Relaxed point defects in RuSi (P213)

Each is one defect in a periodic cell, named by the atoms that it adds and removes. Nearby atoms may have rearranged, and its site needn't be the most stable one. Unless it was free, the lattice is the bulk crystal's, which may come from another functional.

One interstitial Fe atom (FeRu36Si36, charge -1, atomic moments summing to 1 μB), relaxed in r2SCAN:
73
Lattice="0 -4.7053 -9.4105 -9.4105 0 4.7053 -4.7053 9.4105 0" pbc="T T T"
Ru -5.282 2.891 -7.624
Si -2.773 -2.74 -7.484
Si -5.082 -4.281 -6.68
Si -5.107 0.427 -6.656
Si -5.156 5.109 -6.663
Ru -7.574 -0.568 -6.501
Ru -2.891 -0.515 -6.52
Ru -7.588 4.165 -6.494
Ru -6.457 -2.928 -5.313
Ru -1.788 -2.885 -5.294
Ru -11.203 1.775 -5.313
Ru -6.504 1.789 -5.269
Si -8.995 -1.938 -5.153
Si -4.26 -1.91 -5.149
Si -4.339 2.724 -5.072
Si -8.965 2.759 -5.137
Si -11.283 4.072 -4.618
Si -11.347 -0.407 -4.318
Si -6.624 -0.387 -4.3
Si -1.937 -0.388 -4.306
Si -6.601 4.311 -4.291
Ru -8.861 -4.17 -4.195
Ru -8.849 0.562 -4.195
Ru -8.795 5.28 -4.158
Ru -4.152 0.553 -4.143
Ru -4.2 5.246 -4.13
Ru -5.261 -1.78 -2.958
Fe -11.093 5.337 -3.002
Ru -9.987 -1.781 -2.929
Ru -9.92 2.869 -2.915
Ru -5.267 2.874 -2.895
Ru -5.29 7.63 -2.938
Si -7.692 -2.468 -2.795
Si -7.483 1.924 -2.757
Si -2.759 1.942 -2.787
Si -12.173 1.951 -2.76
Si -7.457 6.675 -2.795
Si -9.853 0.485 -1.972
Si -5.124 0.417 -1.944
Si -5.106 5.109 -1.927
Ru -2.913 -0.542 -1.798
Ru -7.655 -0.438 -1.776
Ru -7.499 4.121 -1.761
Ru -2.901 4.151 -1.81
Ru -12.438 4.084 -1.705
Si -9.491 5.196 -1.713
Ru -1.785 1.806 -0.578
Ru -6.486 6.516 -0.577
Ru -11.203 1.815 -0.534
Ru -6.472 1.781 -0.536
Ru -11.244 6.51 -0.513
Si -8.982 -1.923 -0.401
Si -8.986 2.769 -0.425
Si -4.275 2.766 -0.429
Si -8.995 7.487 -0.416
Si -4.306 7.499 -0.433
Si -6.659 -0.427 0.417
Si -11.376 4.293 0.431
Si -6.581 4.313 0.436
Si -6.61 9.007 0.393
Ru -4.124 5.286 0.534
Ru -8.868 0.591 0.559
Ru -4.107 0.569 0.552
Ru -8.797 5.249 0.568
Ru -9.963 2.93 1.787
Ru -5.232 2.913 1.786
Ru -9.928 7.623 1.778
Si -7.449 1.944 1.905
Si -12.151 6.624 1.851
Si -7.469 6.665 1.936
Si -9.842 0.407 2.762
Si -9.784 5.109 2.768
Ru -12.34 8.828 2.793

One interstitial Fe atom (FeRu36Si36, charge +1, atomic moments summing to 1 μB), relaxed in r2SCAN:
73
Lattice="0 -4.7053 -9.4105 -9.4105 0 4.7053 -4.7053 9.4105 0" pbc="T T T"
Ru -5.283 2.911 -7.63
Si -2.78 -2.741 -7.484
Si -5.095 -4.282 -6.683
Si -5.105 0.426 -6.658
Si -5.15 5.115 -6.661
Ru -7.582 -0.567 -6.5
Ru -2.883 -0.514 -6.52
Ru -7.601 4.173 -6.488
Ru -6.468 -2.927 -5.313
Ru -1.795 -2.889 -5.292
Ru -11.199 1.768 -5.299
Ru -6.501 1.793 -5.276
Si -9 -1.936 -5.154
Si -4.266 -1.9 -5.159
Si -8.961 2.74 -5.152
Si -4.329 2.733 -5.085
Si -11.306 4.056 -4.609
Si -11.354 -0.417 -4.312
Si -6.617 -0.387 -4.311
Si -1.932 -0.382 -4.304
Si -6.598 4.304 -4.293
Ru -8.842 -4.163 -4.192
Ru -8.84 0.56 -4.168
Ru -4.145 0.555 -4.152
Ru -8.804 5.273 -4.145
Ru -4.181 5.263 -4.138
Ru -5.268 -1.771 -2.954
Fe -11.048 5.354 -3.038
Ru -9.987 -1.787 -2.925
Ru -9.914 2.902 -2.926
Ru -5.261 2.881 -2.901
Ru -5.29 7.624 -2.934
Si -7.692 -2.491 -2.789
Si -7.469 1.93 -2.761
Si -2.763 1.943 -2.785
Si -12.177 1.958 -2.767
Si -7.456 6.67 -2.789
Si -9.846 0.466 -1.962
Si -5.117 0.428 -1.944
Si -5.103 5.114 -1.932
Ru -7.639 -0.469 -1.77
Ru -2.918 -0.545 -1.803
Ru -7.513 4.124 -1.759
Ru -2.898 4.15 -1.81
Ru -12.425 4.099 -1.719
Si -9.513 5.161 -1.687
Ru -11.191 1.822 -0.56
Ru -1.782 1.799 -0.576
Ru -6.494 6.512 -0.57
Ru -6.479 1.788 -0.542
Ru -11.218 6.523 -0.538
Si -8.997 -1.918 -0.398
Si -8.976 2.758 -0.417
Si -4.278 2.77 -0.428
Si -8.984 7.495 -0.405
Si -4.316 7.49 -0.439
Si -6.643 -0.414 0.424
Si -11.374 4.294 0.433
Si -6.59 4.314 0.441
Si -6.623 9.007 0.392
Ru -4.128 5.286 0.536
Ru -8.865 0.58 0.553
Ru -4.116 0.57 0.552
Ru -8.815 5.258 0.586
Ru -9.963 2.919 1.786
Ru -5.236 2.913 1.787
Ru -9.936 7.611 1.782
Si -7.456 1.944 1.9
Si -12.157 6.623 1.87
Si -7.464 6.674 1.934
Si -9.845 0.405 2.756
Si -9.798 5.098 2.773
Ru -12.342 8.824 2.802

One interstitial Fe atom (FeRu36Si36, charge +3, atomic moments summing to 1 μB), loosely relaxed in r2SCAN:
73
Lattice="0 -4.7053 -9.4105 -9.4105 0 4.7053 -4.7053 9.4105 0" pbc="T T T"
Ru -5.244 2.897 -7.622
Si -2.761 -2.767 -7.493
Si -5.117 0.416 -6.656
Si -5.124 5.121 -6.669
Si -5.155 -4.307 -6.59
Ru -2.84 -0.479 -6.571
Ru -7.611 -0.531 -6.5
Ru -7.595 4.116 -6.542
Ru -6.875 -2.929 -5.502
Ru -1.813 -2.899 -5.281
Si -4.139 -1.8 -5.281
Ru -11.229 1.789 -5.266
Ru -6.473 1.763 -5.261
Si -9 2.686 -5.201
Si -4.251 2.746 -5.154
Si -9.094 -1.857 -5.133
Si -6.398 4.232 -4.424
Si -11.353 -0.404 -4.301
Si -1.915 -0.4 -4.306
Si -11.412 4.204 -4.288
Ru -8.893 -4.138 -4.171
Si -6.638 -0.457 -4.232
Ru -4.13 0.537 -4.16
Ru -8.836 0.555 -4.155
Ru -4.142 5.261 -4.183
Ru -8.611 4.896 -4.148
Fe -5.394 -2.992 -4.011
Ru -9.984 -1.798 -2.92
Ru -9.949 2.873 -2.917
Ru -5.227 2.886 -2.898
Ru -5.307 7.576 -2.913
Si -7.451 1.938 -2.769
Si -12.189 1.965 -2.795
Si -2.759 1.955 -2.791
Si -7.501 6.574 -2.757
Si -7.571 -2.757 -2.711
Ru -5.249 -1.55 -2.515
Si -5.115 5.118 -1.957
Si -9.825 0.421 -1.943
Si -4.985 0.668 -1.872
Ru -7.643 -0.552 -1.779
Ru -2.871 -0.573 -1.777
Ru -7.605 4.131 -1.754
Ru -12.297 4.18 -1.815
Ru -2.901 4.16 -1.796
Si -9.821 5.058 -1.849
Ru -11.215 1.817 -0.583
Ru -1.81 1.795 -0.58
Ru -6.501 1.823 -0.527
Ru -11.195 6.52 -0.528
Ru -6.502 6.484 -0.548
Si -9.026 -1.914 -0.403
Si -9.011 2.754 -0.437
Si -4.264 2.804 -0.37
Si -4.32 7.456 -0.432
Si -8.911 7.472 -0.296
Si -6.662 -0.405 0.426
Si -11.349 4.295 0.411
Si -6.616 4.3 0.441
Si -6.62 8.992 0.413
Ru -8.907 0.53 0.535
Ru -4.153 5.262 0.547
Ru -4.143 0.556 0.577
Ru -8.847 5.256 0.577
Si -7.537 2.035 1.697
Ru -9.981 2.914 1.778
Ru -5.235 2.889 1.834
Ru -9.995 7.622 1.815
Si -12.208 6.634 1.934
Si -7.439 6.62 1.932
Si -9.846 0.397 2.756
Si -9.833 5.122 2.77
Ru -12.364 8.816 2.914
